Relaxed structures from a DFT study of the aqueous cleavage of the Al-O bond of [Al(OH)3-OSi(OH)3]⁻ (a cluster model of a silicate of Al) by acid hydrolysis with H3O⁺; 3 further explicit waters, hydrolysis

They can include metastable forms and fragments. Learned potentials proposed many of the starting structures.

The reactants' complex (1 Al, 15 H, 11 O and 1 Si atoms, singlet), relaxed in B3LYP-D4 in a continuum of water:
28
pbc="F F F"
O -0.549 -2.268 -0.589
Si -0.537 -1.091 -1.737
O -2.068 -0.616 -2.076
O -0.04 -1.748 -3.167
O 0.39 0.138 -1.275
Al 0.693 1.294 -0.018
O 0.144 0.501 1.563
O 2.42 1.534 0.108
O -0.343 2.684 -0.255
O -2.772 1.604 -0.634
O -2.444 0.303 1.736
O 3.557 -0.894 0.531
O 1.247 -1.882 1.474
H 0.095 -2.192 0.153
H 3.213 0.02 0.343
H 0.743 -2.317 -3.144
H 0.54 -0.415 1.69
H 2.76 2.206 0.714
H -0.29 3.428 0.361
H -3.48 2.215 -0.889
H -1.94 2.145 -0.538
H -2.394 0.183 -1.596
H -2.718 0.747 0.895
H -0.862 0.405 1.677
H -2.715 -0.623 1.635
H 3.82 -1.249 -0.331
H 2.155 -1.63 1.144
H 1.375 -2.483 2.223

The products' complex (1 Al, 15 H, 11 O and 1 Si atoms, singlet), relaxed in B3LYP-D4 in a continuum of water:
28
pbc="F F F"
O 0.547 0.299 2.587
Si -0.991 -0.198 2.348
O -1.802 0.84 1.367
O -1.655 -0.173 3.844
O -1.054 -1.711 1.729
Al -0.683 -0.549 -1.796
O -2.195 0.027 -1.102
O -0.706 -1.197 -3.407
O 0.106 -1.717 -0.722
O 0.309 0.987 -1.711
O 2.203 -0.736 0.665
O 2.892 0.842 -1.441
O -0.38 2.783 0.044
H 1.22 -0.029 1.939
H -2.045 0.511 0.445
H -2.62 -0.194 3.918
H -2.967 -0.551 -1.177
H -1.138 -0.693 -4.109
H 0.268 -2.605 -1.069
H 1.32 0.93 -1.695
H -0.666 -1.826 0.821
H 0.047 1.71 -1.047
H 2.774 -1.443 1.004
H 1.493 -1.19 0.133
H 3.353 0.331 -2.125
H 2.844 0.246 -0.653
H 0.395 3.101 0.532
H -0.87 2.206 0.678
